Relaxed surfaces of Na2SnSe3 (P21/c)

Miller indices refer to the conventional cell with roughly a = 7.2 Å, b = 16.2 Å, c = 6.2 Å, beta = 112.8°. A slab's termination, or an adsorbate's site, needn't be the most stable one. Unless it was free, the lattice is the bulk crystal's, which may come from another functional.

A (100) slab (16 Na, 24 Se and 8 Sn atoms), relaxed in PBEsol with the first 16 atoms held:
48
Lattice="6.1041 0 0 0 16.2271 0 0 0 27.5042" pbc="T T F"
Se 0.04 8.965 11.732
Se 3.092 15.375 11.732
Na 3.018 8.489 12.002
Na 6.07 15.851 12.002
Se 0.416 2.353 13.189
Se 3.468 5.761 13.189
Na 3.486 2.711 13.458
Na 0.434 5.403 13.458
Na 0.293 10.824 14.047
Na 3.345 13.516 14.047
Se 3.364 10.466 14.315
Se 0.312 13.874 14.315
Na 0.762 0.376 15.502
Na 3.814 7.738 15.502
Se 3.739 0.852 15.772
Se 0.687 7.262 15.772
Se 6.007 10.431 7.668
Na 2.928 10.829 7.688
Na 5.98 13.511 7.688
Se 2.955 13.91 7.668
Na 3.351 0.433 8.905
Na 0.299 7.681 8.905
Se 0.265 0.773 9.171
Se 3.317 7.34 9.171
Sn 5.65 10.793 10.136
Sn 2.598 13.547 10.136
Se 3.321 2.962 10.311
Se 0.269 5.152 10.311
Se 3.104 11.073 10.598
Se 0.052 13.267 10.598
Sn 0.773 2.662 10.712
Sn 3.825 5.451 10.712
Sn 3.006 10.776 16.792
Sn 6.058 13.565 16.792
Se 0.675 2.96 16.907
Se 3.727 5.154 16.907
Se 0.458 11.075 17.193
Se 3.51 13.266 17.193
Sn 4.233 2.68 17.368
Sn 1.181 5.434 17.368
Se 3.514 8.887 18.334
Se 0.462 15.454 18.334
Na 0.429 8.546 18.6
Na 3.481 15.794 18.6
Se 3.876 2.317 19.836
Na 0.851 2.716 19.816
Na 3.903 5.398 19.816
Se 0.824 5.796 19.836

A (010) slab (8 Na, 12 Se and 4 Sn atoms), relaxed in PBEsol with the first 12 atoms held:
24
Lattice="6.1041 0 0 -2.6885 6.6366 0 0 0 30.2953" pbc="T T F"
Se 3.4 3.216 12.212
Na 3.486 6.342 12.437
Sn 0.849 3.627 12.458
Se 0.416 6.073 12.795
Se 0.324 2.02 14.296
Na 3.45 1.75 14.772
Na -0.034 4.887 15.524
Se 3.092 4.617 15.999
Se 3 0.563 17.501
Sn 2.567 3.01 17.837
Na -0.07 0.295 17.858
Se 0.016 3.421 18.083
Na 0.373 1.574 7.654
Se 3.389 2.052 7.866
Se 3.495 6.144 9.53
Sn 3.847 3.686 9.699
Na 0.48 6.436 9.828
Se 0.315 3.29 9.952
Se 3.101 3.347 20.344
Na 2.935 0.2 20.467
Sn -0.431 2.951 20.597
Se -0.08 0.493 20.766
Se 0.026 4.585 22.429
Na 3.043 5.062 22.642

A (10-2) slab (32 Na, 48 Se and 16 Sn atoms), relaxed in PBEsol with the first 24 atoms held:
96
Lattice="13.2932 0 0 0 16.2271 0 0 0 26.8444" pbc="T T F"
Sn 3.479 2.69 12.773
Sn 10.126 5.424 12.773
Na 12.025 0.376 13.121
Na 5.379 7.738 13.121
Se 5.113 0.852 13.21
Se 11.759 7.262 13.21
Se 1.06 2.353 13.339
Na 7.438 2.711 13.336
Se 10.564 2.935 13.251
Se 3.918 5.178 13.251
Na 0.791 5.403 13.336
Se 7.707 5.761 13.339
Se 6.588 10.466 13.505
Na 0.211 10.824 13.509
Na 6.857 13.516 13.509
Se 13.234 13.874 13.505
Se 2.536 8.965 13.635
Se 10.377 11.049 13.594
Se 3.731 13.292 13.594
Se 9.182 15.375 13.635
Na 8.916 8.489 13.724
Na 2.27 15.851 13.724
Sn 4.169 10.803 14.071
Sn 10.816 13.537 14.071
Se 2.44 9.252 7.118
Se 9.086 15.089 7.118
Se 10.258 10.866 7.353
Se 3.611 13.474 7.353
Na 0.085 10.792 7.524
Na 6.732 13.548 7.524
Se 6.473 10.731 7.665
Se 13.119 13.609 7.665
Sn 4.004 10.94 7.947
Sn 10.651 13.4 7.947
Na 7.319 8.223 8.332
Na 0.673 16.118 8.332
Sn 10.523 10.564 9.898
Sn 3.877 13.776 9.898
Na 2.183 8.62 9.968
Na 8.829 15.721 9.968
Se 11.809 0.917 10.072
Se 3.581 2.955 10.123
Se 10.227 5.159 10.123
Se 5.162 7.196 10.072
Na 5.289 0.552 10.437
Se 7.695 2.205 10.359
Se 1.048 5.909 10.359
Na 11.935 7.562 10.437
Na 0.536 3.026 10.55
Na 7.182 5.087 10.55
Se 12.964 10.25 10.463
Se 6.317 14.091 10.463
Se 8.953 8.762 10.649
Na 6.71 11.092 10.581
Se 3.448 11.331 10.56
Se 10.094 13.01 10.56
Na 0.063 13.249 10.581
Se 2.306 15.579 10.649
Sn 10.12 2.64 10.696
Sn 3.474 5.474 10.696
Sn 10.821 10.753 16.148
Sn 4.175 13.587 16.148
Se 11.989 0.648 16.195
Se 5.342 7.465 16.195
Na 0.939 2.978 16.264
Se 4.201 3.217 16.285
Se 10.847 4.896 16.285
Na 7.585 5.136 16.264
Na 7.113 11.14 16.295
Na 0.466 13.201 16.295
Se 7.977 2.136 16.382
Se 1.331 5.977 16.382
Na 2.36 8.665 16.407
Na 9.006 15.675 16.407
Se 13.246 10.318 16.485
Se 6.6 14.022 16.485
Se 4.068 11.068 16.722
Se 10.714 13.273 16.722
Se 9.132 9.031 16.772
Se 2.486 15.31 16.772
Na 5.466 0.506 16.876
Sn 10.418 2.451 16.946
Sn 3.771 5.663 16.946
Na 12.112 7.607 16.876
Na 0.329 0.109 18.513
Na 6.975 8.004 18.513
Sn 3.644 2.827 18.897
Sn 10.291 5.287 18.897
Se 1.176 2.618 19.18
Se 7.822 5.496 19.18
Na 7.563 2.679 19.32
Na 0.917 5.435 19.32
Se 10.683 2.753 19.491
Se 4.037 5.361 19.491
Se 5.209 1.139 19.726
Se 11.855 6.975 19.726

A (10-2) slab (48 Na, 72 Se and 24 Sn atoms), relaxed in PBEsol with the first 24 atoms held:
144
Lattice="13.2932 0 0 0 16.2271 0 0 0 32.9393" pbc="T T F"
Sn 10.293 2.69 15.82
Sn 3.646 5.424 15.82
Na 5.545 0.376 16.168
Na 12.192 7.738 16.168
Se 11.926 0.852 16.257
Se 4.085 2.935 16.298
Se 10.731 5.178 16.298
Se 5.28 7.262 16.257
Se 7.874 2.353 16.387
Na 0.958 2.711 16.383
Na 7.605 5.403 16.383
Se 1.227 5.761 16.387
Se 0.108 10.466 16.552
Na 7.024 10.824 16.556
Se 3.898 11.049 16.641
Se 10.544 13.292 16.641
Na 0.378 13.516 16.556
Se 6.755 13.874 16.552
Se 9.349 8.965 16.682
Se 2.703 15.375 16.682
Na 2.437 8.489 16.771
Na 9.083 15.851 16.771
Sn 10.982 10.803 17.119
Sn 4.336 13.537 17.119
Se 2.375 9.279 6.995
Se 9.022 15.062 6.995
Se 6.48 10.596 7.553
Na 0.144 10.938 7.585
Na 6.791 13.403 7.585
Se 13.126 13.745 7.553
Se 10.425 10.912 7.719
Se 3.778 13.429 7.719
Sn 4.034 10.835 7.925
Sn 10.68 13.506 7.925
Na 8.463 8.796 7.956
Na 1.817 15.545 7.956
Na 2.172 8.494 9.791
Na 8.819 15.847 9.791
Se 11.649 1.012 10.037
Se 5.002 7.101 10.037
Se 3.619 2.829 10.181
Se 10.266 5.284 10.181
Sn 10.706 10.835 10.417
Sn 4.06 13.505 10.417
Na 5.418 0.332 10.547
Na 12.065 7.782 10.547
Se 13.209 10.421 10.531
Na 6.776 10.863 10.549
Se 3.663 10.957 10.534
Se 10.31 13.384 10.534
Na 0.13 13.477 10.549
Se 6.563 13.919 10.531
Se 7.618 2.363 10.625
Na 0.574 2.816 10.551
Na 7.221 5.297 10.551
Se 0.972 5.75 10.625
Sn 10.061 2.747 10.749
Sn 3.414 5.367 10.749
Se 9.177 8.782 10.7
Se 2.531 15.559 10.7
Sn 3.463 2.36 12.758
Sn 10.11 5.753 12.758
Na 11.941 0.232 13.048
Na 5.294 7.881 13.048
Se 10.949 3.294 13.256
Se 4.302 4.82 13.256
Se 10.386 11.069 13.271
Se 3.74 13.272 13.271
Se 5.173 0.687 13.359
Se 1.066 2.261 13.423
Se 7.713 5.852 13.423
Se 11.82 7.427 13.359
Na 0.14 10.799 13.423
Na 6.786 13.542 13.423
Na 7.221 2.783 13.53
Na 0.574 5.33 13.53
Se 6.558 10.492 13.577
Se 13.205 13.849 13.577
Se 2.524 8.969 13.675
Se 9.17 15.371 13.675
Na 8.873 8.726 13.776
Na 2.226 15.615 13.776
Sn 4.099 10.892 14.001
Sn 10.745 13.449 14.001
Sn 3.883 2.778 18.938
Sn 10.53 5.335 18.938
Na 12.402 0.612 19.163
Na 5.756 7.501 19.163
Se 5.459 0.856 19.264
Se 12.105 7.258 19.264
Se 1.424 2.378 19.363
Se 8.07 5.735 19.363
Na 0.761 10.897 19.409
Na 7.408 13.444 19.409
Na 7.842 2.685 19.516
Na 1.196 5.428 19.516
Se 6.916 10.375 19.516
Se 0.27 13.966 19.516
Se 2.809 8.8 19.58
Se 9.455 15.54 19.58
Se 10.889 2.955 19.668
Se 4.242 5.158 19.668
Se 10.327 11.408 19.684
Se 3.68 12.933 19.684
Na 9.334 8.346 19.891
Na 2.688 15.995 19.891
Sn 4.519 10.474 20.181
Sn 11.165 13.867 20.181
Se 12.098 0.668 22.239
Se 5.451 7.445 22.239
Sn 11.214 10.861 22.19
Sn 4.568 13.48 22.19
Se 0.364 10.477 22.314
Se 7.011 13.864 22.314
Se 8.066 2.308 22.409
Na 1.206 2.75 22.39
Se 4.319 2.843 22.406
Se 10.966 5.27 22.406
Na 7.852 5.364 22.39
Se 1.419 5.806 22.409
Na 2.564 8.445 22.392
Na 7.408 10.93 22.389
Na 0.762 13.411 22.389
Na 9.211 15.895 22.392
Sn 10.569 2.722 22.523
Sn 3.923 5.392 22.523
Se 4.363 10.943 22.759
Se 11.01 13.398 22.759
Se 9.627 9.126 22.902
Se 2.98 15.215 22.902
Na 5.81 0.38 23.148
Na 12.457 7.733 23.148
Na 12.812 0.682 24.983
Sn 3.948 2.721 25.015
Sn 10.595 5.392 25.015
Na 6.166 7.431 24.983
Se 10.85 2.798 25.221
Se 4.204 5.315 25.221
Se 1.502 2.482 25.387
Na 7.838 2.825 25.354
Na 1.192 5.289 25.354
Se 8.149 5.631 25.387
Se 5.607 1.165 25.945
Se 12.253 6.949 25.945

A (11-1) slab (16 Na, 24 Se and 8 Sn atoms), relaxed in PBEsol with the first 20 atoms held:
48
Lattice="7.464 0 0 -2.7933 17.1107 0 0 0 26.1951" pbc="T T F"
Se 1.874 1.467 10.982
Na 4.329 16.465 11.067
Sn 3.613 13.125 11.386
Se -0.477 9.83 11.559
Na 1.626 4.326 12.051
Se 1.944 14.783 12.224
Na -0.23 12.756 12.425
Se 5.842 1.554 12.557
Se 3.341 7.843 12.764
Sn 5.247 3.996 13.103
Sn 5.01 9.672 13.092
Se -0.548 5.824 13.431
Se 4.415 12.113 13.638
Na 3.023 0.912 13.77
Se -1.944 15.995 13.972
Na 1.167 9.342 14.145
Se 3.27 3.838 14.636
Sn 6.644 0.542 14.809
Na 3.135 14.314 15.128
Se 0.92 12.201 15.213
Se 2.975 3.406 7.369
Se 4.098 7.674 8.306
Sn 2.913 5.593 8.724
Se 5.48 0.51 8.778
Na 0.061 2.807 8.979
Na 5.5 11.218 9.325
Sn 3.774 2.134 9.482
Se 0.661 5.667 9.728
Se 2.708 11.351 9.887
Na 0.504 15.888 10.084
Se -1.783 13.989 10.211
Na 2.072 8.583 10.274
Se 4.707 4.369 10.514
Na 5.787 7.224 10.772
Na 4.47 6.444 15.423
Se 5.551 9.299 15.681
Na 0.721 5.084 15.921
Se 1.783 16.789 15.984
Na -0.504 14.89 16.111
Se 0.086 2.317 16.308
Se 2.133 8 16.467
Sn -0.981 11.534 16.713
Na 4.758 2.45 16.87
Na 2.733 10.861 17.216
Se 4.778 13.157 17.417
Sn -0.12 8.075 17.471
Se 6.159 5.994 17.89
Se -0.182 10.261 18.826

A (021) slab (24 Na, 36 Se and 12 Sn atoms), relaxed in PBEsol with the first 24 atoms held:
72
Lattice="7.1605 0 0 -2.5768 19.7825 0 0 0 27.8938" pbc="T T F"
Se -1.704 18.211 12.051
Se 2.85 8.188 12.24
Na 2.618 14.034 12.253
Na -0.299 11.113 12.359
Se 5.41 1.396 12.735
Na 3.396 3.698 12.89
Sn 0.68 0.824 12.966
Se 0.605 5.131 12.982
Na 5.715 7.287 13.14
Se 1.687 16.765 13.106
Se -1.751 14.615 13.566
Sn 4.117 16.746 13.723
Sn 3.043 9.875 14.171
Se 1.751 12.007 14.328
Se 5.473 9.856 14.788
Na 1.445 19.335 14.754
Se 1.972 1.708 14.912
Sn 1.897 6.015 14.927
Na 6.341 3.141 15.003
Se 4.327 5.443 15.159
Na 0.299 15.508 15.534
Na 4.542 12.588 15.641
Se 4.311 18.433 15.654
Se 1.704 8.41 15.843
Se -1.334 13.794 6.792
Se 3.248 1.665 7.516
Na -2.074 16.618 7.644
Na 1.281 14.621 8.103
Se 4.053 19.43 8.225
Se 2.897 8.288 8.251
Na 5.326 6.644 8.429
Se 0.599 17.511 8.84
Sn -0.715 19.631 8.77
Na 1.048 10.576 8.86
Se -0.018 4.331 8.964
Sn 2.256 3.407 9.133
Sn 5.178 13.436 9.15
Na 5.572 2.069 9.701
Se 3.695 15.367 9.855
Se 4.027 4.782 10.224
Sn 4.087 9.262 10.199
Na 1.452 6.489 10.292
Se 3.504 11.753 10.304
Se 0.232 13.062 10.335
Se -0.636 8.725 10.46
Na 2.787 18.269 10.66
Se 2.297 1.371 10.925
Na -0.419 15.797 11.143
Na 0.419 10.825 16.751
Se 0.28 5.468 16.969
Na 4.374 8.352 17.234
Se 0.636 17.896 17.433
Na 1.125 0.35 17.602
Se -0.232 13.559 17.559
Se 3.657 14.868 17.59
Se 5.71 2.057 17.67
Sn 3.073 17.359 17.695
Se 3.465 11.255 18.039
Na 4.165 4.77 18.193
Sn 1.982 13.185 18.744
Sn 0.321 3.432 18.761
Se 2.594 2.508 18.93
Na -1.048 16.046 19.034
Sn 0.715 6.99 19.123
Se -0.599 9.11 19.054
Na 4.412 0.194 19.464
Se 4.264 18.333 19.643
Se 3.107 7.192 19.669
Na -1.281 12 19.79
Na 2.074 10.003 20.25
Se -0.671 5.174 20.378
Se 1.334 12.828 21.102

A (021) slab (40 Na, 60 Se and 20 Sn atoms), relaxed in PBEsol with the first 24 atoms held:
120
Lattice="7.1605 0 0 -2.5768 19.7825 0 0 0 37.1753" pbc="T T F"
Se 3.165 14.975 16.691
Se 0.558 4.952 16.881
Na 0.326 10.798 16.894
Na 4.569 7.877 17
Se 0.542 17.943 17.376
Na 1.105 0.462 17.531
Se 5.474 1.895 17.622
Sn 2.972 17.371 17.607
Se -0.604 13.529 17.747
Na 3.423 4.051 17.781
Se 3.118 11.379 18.207
Sn 1.826 13.51 18.364
Sn 0.751 6.64 18.812
Se -0.541 8.771 18.969
Se 3.181 6.62 19.428
Na -0.847 16.099 19.395
Sn 6.766 2.779 19.568
Se 4.264 18.255 19.553
Na 1.472 19.688 19.644
Se 2.035 2.207 19.8
Na 5.168 12.272 20.175
Na 2.25 9.352 20.282
Se 2.019 15.197 20.295
Se -0.588 5.174 20.484
Se -1.035 13.791 6.771
Se 3.32 1.586 7.558
Na -1.884 16.581 7.603
Se 2.814 8.171 8.201
Na 1.473 14.499 8.23
Se 4.165 19.333 8.255
Na 5.285 6.567 8.448
Na 0.937 10.495 8.763
Sn -0.615 19.546 8.841
Se 0.059 4.288 8.905
Se 0.716 17.444 8.929
Sn 5.329 13.43 9.08
Sn 2.306 3.332 9.152
Na 5.657 2.01 9.6
Se 3.863 15.361 9.819
Se 3.458 11.804 9.911
Sn 4.039 9.322 10.027
Se 4.081 4.691 10.259
Na 1.519 6.403 10.309
Se -0.733 8.672 10.401
Se 0.243 12.933 10.438
Na 2.923 18.206 10.719
Se 2.307 1.322 10.982
Na -0.354 15.693 11.207
Se 2.627 8.515 12.067
Na 2.861 13.845 12.168
Se -1.562 18.121 12.216
Na -0.184 10.893 12.434
Se 5.403 1.296 12.573
Na 3.308 3.635 12.901
Se 0.584 5.2 12.934
Sn 0.631 0.756 12.972
Na 5.536 7.219 12.982
Se 1.755 16.671 13.125
Se -1.691 14.547 13.659
Sn 4.154 16.661 13.808
Sn 3.047 9.908 14.173
Se 1.829 12.074 14.314
Na 1.394 19.254 14.638
Se 5.487 9.803 14.738
Se 1.948 1.726 14.86
Na 6.317 3.164 14.931
Sn 1.849 6.036 14.905
Se 4.286 5.465 15.099
Na 0.359 15.486 15.534
Na 4.562 12.571 15.685
Se 4.291 18.444 15.662
Se 1.72 8.439 15.838
Se 0.857 11.711 21.337
Se 5.447 1.705 21.513
Na 5.175 7.579 21.491
Na 2.217 4.663 21.641
Se -1.709 14.684 22.076
Na 3.42 16.985 22.244
Sn 0.728 14.113 22.27
Se 0.628 18.424 22.315
Se 4.251 10.347 22.438
Na 1.182 0.895 22.537
Se 0.748 8.076 22.862
Sn -0.47 10.242 23.003
Sn 5.583 3.489 23.367
Se 4.268 5.603 23.516
Se 0.821 3.479 24.051
Na 4.202 12.931 24.193
Se 1.993 14.95 24.241
Sn 1.946 19.393 24.203
Na -0.731 16.514 24.274
Se 4.335 18.853 24.602
Na 2.761 9.256 24.741
Se 4.139 2.029 24.959
Na -0.284 6.304 25.007
Se -0.05 11.635 25.108
Na 2.931 4.457 25.968
Se 0.27 18.828 26.194
Na 6.815 1.943 26.456
Se 2.334 7.217 26.737
Se 3.31 11.478 26.774
Na 1.058 13.747 26.866
Se -1.504 15.459 26.916
Sn 5.698 10.827 27.148
Se -0.881 8.345 27.264
Se 5.874 4.788 27.356
Na 4.08 18.139 27.576
Sn 0.271 16.818 28.023
Sn 4.408 6.72 28.095
Se 1.861 2.705 28.246
Sn 3.192 0.604 28.335
Se 2.518 15.861 28.27
Na 1.64 9.654 28.412
Na 4.452 13.582 28.727
Se 5.572 0.816 28.92
Na 1.104 5.65 28.945
Se -0.237 11.978 28.974
Na 4.46 3.569 29.572
Se -0.743 18.564 29.617
Se 3.612 6.358 30.404

A (11-2) slab (32 Na, 48 Se and 16 Sn atoms), relaxed in PBEsol with the first 34 atoms held:
96
Lattice="13.2932 0 0 6.4796 16.5108 0 0 0 27.0836" pbc="T T F"
Se 10.397 3.996 11.334
Na 7.271 4.201 11.459
Se 14.187 4.552 11.529
Se 4.946 6.051 11.678
Na 11.858 6.535 11.678
Na 15.396 7.163 12.41
Se 9.015 7.647 12.41
Se 13.068 9.146 12.56
Na 6.69 9.497 12.63
Se 16.857 9.702 12.754
Na 13.337 12.143 13.126
Sn 10.649 9.373 13.179
Se 10.21 11.907 13.168
Se 6.421 12.496 13.189
Na 18.505 15.248 13.315
Sn 3.479 1.076 13.4
Se 11.592 15.7 13.49
Se 15.662 13.947 13.593
Sn 17.295 12.06 13.683
Na 8.749 14.398 13.769
Se 1.06 0.64 13.895
Se 10.564 1.229 13.915
Sn 10.126 3.763 13.905
Na 7.438 0.993 13.957
Se 3.918 3.434 14.329
Na 14.084 3.639 14.454
Se 7.707 3.989 14.524
Se 11.759 5.489 14.673
Na 5.379 5.973 14.674
Na 8.916 6.6 15.405
Se 15.829 7.084 15.405
Se 6.588 8.584 15.555
Na 13.504 8.935 15.625
Se 10.377 9.14 15.75
Se 4.857 0.434 7.392
Na 8.843 15.335 7.815
Se 10.269 2.427 7.925
Na 7.081 2.204 8.147
Se 0.808 1.354 8.202
Se 3.338 4.565 8.222
Sn 3.179 1.98 8.318
Na 13.474 4.352 8.598
Se 7.272 5.142 8.639
Se 11.391 6.549 8.557
Sn 9.7 4.796 8.698
Na 5.017 7.201 8.976
Se 10.42 10.383 9.12
Se 15.608 8.358 9.419
Na 8.796 8.13 9.534
Na 13.306 10.198 9.635
Se 17.019 12.586 9.647
Se 6.329 9.633 9.73
Sn 17.184 10.175 10.155
Na 6.576 12.509 10.15
Sn 10.01 1.536 10.383
Se 13.003 13.062 10.375
Se 8.936 14.299 10.439
Na 11.749 15.643 10.353
Se 18.036 16.138 10.509
Sn 10.589 12.368 10.564
Sn 3.28 4.466 10.83
Na 15.432 14.632 10.811
Se 7.589 1.172 10.866
Se 4.075 1.982 10.91
Na 13.804 1.423 11.112
Na 6.971 11.712 15.972
Se 16.7 11.154 16.174
Se 13.186 11.964 16.218
Sn 4.202 8.67 16.253
Na 11.822 15.015 16.272
Sn 10.185 0.768 16.519
Se 9.218 13.508 16.574
Se 18.319 15.347 16.645
Se 7.772 0.074 16.708
Sn 10.765 11.6 16.7
Na 15.505 14.003 16.73
Na 0.905 0.627 16.933
Sn 3.591 2.961 16.928
Se 3.756 0.55 17.436
Na 7.468 2.938 17.449
Se 14.446 3.503 17.354
Na 11.979 5.006 17.549
Se 5.166 4.778 17.664
Se 10.354 2.753 17.963
Na 2.465 5.935 18.108
Se 13.502 7.994 18.445
Sn 11.075 8.34 18.386
Se 9.383 6.587 18.526
Na 7.3 8.784 18.485
Sn 17.595 11.156 18.765
Se 4.143 8.571 18.862
Na 13.694 10.932 18.937
Se 6.673 11.782 18.882
Se 10.505 10.709 19.159
Na 18.411 14.312 19.269
Se 15.918 12.701 19.692

A (11-2) slab (48 Na, 72 Se and 24 Sn atoms), relaxed in PBEsol with the first 34 atoms held:
144
Lattice="13.2932 0 0 6.4796 16.5108 0 0 0 33.0739" pbc="T T F"
Se 3.918 3.434 14.329
Na 14.084 3.639 14.454
Se 7.707 3.989 14.524
Se 11.759 5.489 14.673
Na 5.379 5.973 14.674
Na 8.916 6.6 15.405
Se 15.829 7.084 15.405
Se 6.588 8.584 15.555
Na 13.504 8.935 15.625
Se 10.377 9.14 15.75
Na 6.857 11.581 16.122
Sn 4.169 8.81 16.174
Se 17.024 11.344 16.164
Se 13.234 11.933 16.184
Na 12.025 14.686 16.31
Sn 10.293 0.513 16.395
Se 18.406 15.137 16.485
Se 9.182 13.385 16.589
Sn 10.816 11.498 16.679
Na 15.563 13.836 16.764
Se 7.874 0.078 16.89
Se 4.085 0.666 16.91
Sn 3.646 3.201 16.9
Na 0.958 0.43 16.952
Se 10.731 2.871 17.324
Na 7.605 3.076 17.449
Se 14.52 3.427 17.519
Se 5.28 4.926 17.668
Na 12.192 5.41 17.669
Na 2.437 6.038 18.4
Se 9.349 6.522 18.401
Se 13.401 8.021 18.55
Na 7.024 8.372 18.62
Se 3.898 8.577 18.745
Se 5.003 0.605 7.448
Na 8.974 15.588 7.645
Se 10.353 2.348 7.968
Na 7.242 2.229 8.23
Se 1.04 1.509 8.285
Se 3.383 4.772 8.295
Sn 3.422 2.172 8.539
Na 13.608 4.386 8.647
Se 11.454 6.473 8.617
Se 10.473 10.344 8.844
Sn 9.859 4.656 9.025
Se 7.429 5.068 9.027
Na 5.19 7.093 8.978
Se 15.635 8.318 9.353
Na 8.93 8.062 9.567
Se 6.372 9.642 9.746
Na 13.287 10.127 9.673
Se 17.017 12.493 10.163
Se 9.025 14.287 10.165
Na 11.721 15.704 10.241
Sn 10.603 12.296 10.339
Na 6.761 12.492 10.27
Sn 10.158 1.327 10.359
Sn 3.953 9.905 10.353
Se 13.011 13.032 10.38
Se 18.164 15.935 10.671
Se 7.728 1.054 10.912
Sn 3.296 4.648 10.91
Na 15.238 14.779 11.011
Se 4.135 2.209 11.078
Na 0.83 1.363 11.157
Se 10.82 3.671 11.38
Se 14.189 4.604 11.6
Na 11.952 6.6 11.603
Na 6.82 3.928 11.658
Se 4.923 6.297 11.816
Na 15.383 7.348 12.434
Se 9.093 7.522 12.412
Se 13.084 9.195 12.599
Na 6.78 9.519 12.707
Se 9.95 11.737 12.843
Sn 17.268 12.39 12.769
Se 16.891 9.855 12.958
Sn 10.652 9.317 13.167
Na 13.191 12.221 13.178
Se 6.44 12.578 13.237
Na 8.852 14.41 13.253
Se 11.674 15.685 13.345
Na 18.622 15.285 13.585
Se 15.618 13.985 13.75
Na 7.593 0.807 13.921
Se 10.614 1.255 13.923
Se 1.193 0.583 13.952
Sn 10.124 3.767 13.974
Sn 3.659 0.866 14.333
Sn 17.449 11.145 18.741
Sn 10.985 8.244 19.1
Se 6.623 11.428 19.122
Se 10.495 10.756 19.151
Na 13.515 11.204 19.153
Se 11.97 14.537 19.324
Na 8.966 13.236 19.489
Se 15.914 12.837 19.729
Na 18.736 14.111 19.821
Se 7.854 15.943 19.837
Sn 10.456 2.694 19.907
Na 14.397 16.301 19.896
Se 4.218 2.156 20.116
Se 11.158 0.274 20.231
Sn 10.32 16.132 20.305
Na 1.035 2.492 20.367
Se 8.024 2.815 20.475
Na 5.726 4.663 20.64
Se 12.015 4.489 20.661
Se 2.893 5.714 21.258
Na 14.288 8.083 21.416
Na 9.156 5.411 21.471
Se 6.92 7.407 21.474
Se 10.288 8.34 21.694
Na 6.985 10.648 21.917
Se 16.973 9.802 21.996
Na 12.35 13.743 22.063
Sn 4.519 7.363 22.164
Se 13.38 10.957 22.161
Se 9.424 12.586 22.403
Sn 3.862 2.106 22.721
Sn 10.95 10.683 22.715
Se 14.577 15.49 22.693
Sn 16.985 16.226 22.735
Na 15.867 12.817 22.833
Na 7.534 16.029 22.803
Se 18.563 14.234 22.909
Se 10.571 16.029 22.911
Se 1.443 2.369 23.328
Na 7.822 1.884 23.401
Na 12.178 3.948 23.507
Se 5.473 3.692 23.721
Se 13.679 6.943 24.046
Sn 11.25 7.355 24.049
Na 2.625 4.918 24.096
Se 10.635 1.667 24.229
Na 7.5 7.625 24.427
Se 9.655 5.538 24.457
Sn 4.393 9.838 24.535
Se 4.432 7.239 24.779
Na 13.867 9.782 24.844
Se 6.775 10.502 24.789
Se 10.755 9.663 25.105
Na 5.321 12.933 25.428
Se 16.105 11.406 25.626

A (21-1) slab (24 Na, 36 Se and 12 Sn atoms), relaxed in PBEsol with the first 34 atoms held:
72
Lattice="11.6047 0 0 -5.0074 16.5983 0 0 0 26.7799" pbc="T T F"
Se 7.68 7.157 11.237
Se 6.977 2.724 11.272
Sn 5.274 10.718 11.521
Se 10.184 0.523 11.595
Se 2.783 2.037 11.698
Se -2.783 13.828 11.669
Sn 6.33 5.146 11.846
Se 1.421 15.341 11.772
Se 3.924 8.707 12.13
Se 4.628 13.14 12.095
Na 2.614 4.974 12.544
Se -0.279 10.129 12.659
Na -1.327 7.311 12.785
Na -3.831 16.345 12.943
Sn 8.834 2.106 12.977
Na -0.111 13.155 13.095
Se 7.132 10.58 13.329
Se 9.481 4.55 13.451
Na 5.118 1.975 13.684
Sn -3.827 13.024 13.803
Na 3.831 15.384 13.837
Na 6.335 7.819 13.995
Se 5.287 5.001 14.121
Na 2.393 10.156 14.236
Se 1.083 6.423 14.65
Se 0.379 1.99 14.685
Sn -1.323 9.984 14.934
Se -1.421 16.387 15.008
Se 7.79 1.302 15.11
Se 2.224 13.093 15.082
Se 6.428 14.607 15.184
Sn -0.267 4.412 15.259
Se 8.932 7.973 15.543
Se -1.969 12.406 15.507
Se 1.878 3.541 7.863
Se 2.852 7.957 7.85
Na 3.611 11.499 8.018
Se 4.95 0.793 8.252
Se 3.87 14.467 8.399
Sn 2.233 5.854 8.932
Se 6.321 10.79 9.241
Sn 3.724 2.556 9.406
Na 5.417 7.982 9.412
Na 7.642 0.316 9.51
Se 4.738 4.992 9.701
Se 1.283 11.624 9.748
Na 6.309 13.763 9.797
Sn 2.632 13.606 10.409
Na 1.61 8.861 10.453
Na 0.178 2.993 10.627
Na -1.015 16.005 10.591
Se 0.603 5.958 10.796
Na -2.642 10.927 10.948
Na 7.65 4.203 15.832
Se 4.404 9.172 15.984
Na 4.829 12.137 16.153
Na 1.015 15.724 16.189
Na 3.397 6.269 16.327
Sn 2.375 1.524 16.371
Na 10.303 1.367 16.983
Se 3.724 3.506 17.032
Se 0.269 10.138 17.079
Na -2.634 14.814 17.27
Na -0.41 7.148 17.367
Sn 1.283 12.574 17.374
Se 10.291 4.34 17.539
Sn 2.775 9.276 17.848
Se 1.138 0.663 18.381
Se 0.057 14.337 18.528
Na 1.396 3.631 18.762
Se 2.155 7.173 18.93
Se 3.13 11.589 18.917
